Crystal record: LiCuIn4AsPS4 (Pmn21)

LiCuIn4AsPS4 was built from AgIn2AsS2 (I-4m2; itself a constructed crystal) by replacing Ag by Li, then making a 2 + 2 superlattice of Li and Cu (100) planes (on the ordered crystal's own axes), then replacing 50% of the As by P in an ordered pattern.

We optimised the atoms and lattice with plane-wave r2SCAN in VASP, keeping the symmetry. We then ran the hybrid HSE06 (VASP) on the result.

Computing times, on virtual CPUs of a shared AMD EPYC server
Method | k-points | One run
r2SCAN (VASP) | 5×3×1 | not given
r2SCAN (GPAW) | 5×3×1 | 34 min on 8 CPUs
r2SCAN-L (VASP) | 5×3×1 | not given
HSE06 (VASP) | 3×2×1 | not given
revM11 (VASP) | 3×2×1 | not given
One run is the wall time to compute the 24-atom cell from scratch, at fixed geometry with those k-points, plus any analysis of its bands, orbitals and charges, which differs between methods.

The formation energy's elemental references include orthorhombic P and the S8 molecule.

Method | Band gap (eV) | Formation energy (eV/atom) | Volume per atom (Å³) | Harmonic-mean electron mass (m_e)
r2SCAN | 0.40 | −0.699 | 23.55 | 0.101
HSE06 | 1.21 | n/a | n/a | n/a

In r2SCAN the gap is direct in this ordered cell; the valence edge is mainly Cu d and S p; the conduction edge is mainly In s and S s. revM11 typically makes a semiconductor's gap 4.3 eV too wide. The hybrid revM11 in the program VASP disagrees on the band gap, giving 5.82 eV. PBEsol+D3 in the program GPAW disagrees on the band gap, giving 0.05 eV.

At 0 K, the machine-learned potential PET-OMat-S finds no imaginary vibration in a supercell of 48 atoms.

data_LiCuIn4AsPS4
_symmetry_space_group_name_H-M 'Pmn21'
_symmetry_Int_Tables_number 31
_cell_length_a 4.092
_cell_length_b 8.196
_cell_length_c 16.855
_cell_angle_alpha 90
_cell_angle_beta 90
_cell_angle_gamma 90
loop_
_atom_site_label
_atom_site_fract_x
_atom_site_fract_y
_atom_site_fract_z
S1 0 0.3836 0.0705
S2 0 0.8694 0.0738
S3 0 0.3702 0.431
S4 0 0.8794 0.4246
As1 0 0.3774 0.7515
P1 0 0.8723 0.7485
Cu1 0 0.6292 0.0002
Li1 0 0.1245 0.9994
In1 0 0.622 0.3453
In2 0 0.1279 0.338
In3 0 0.6266 0.6571
In4 0 0.1228 0.6602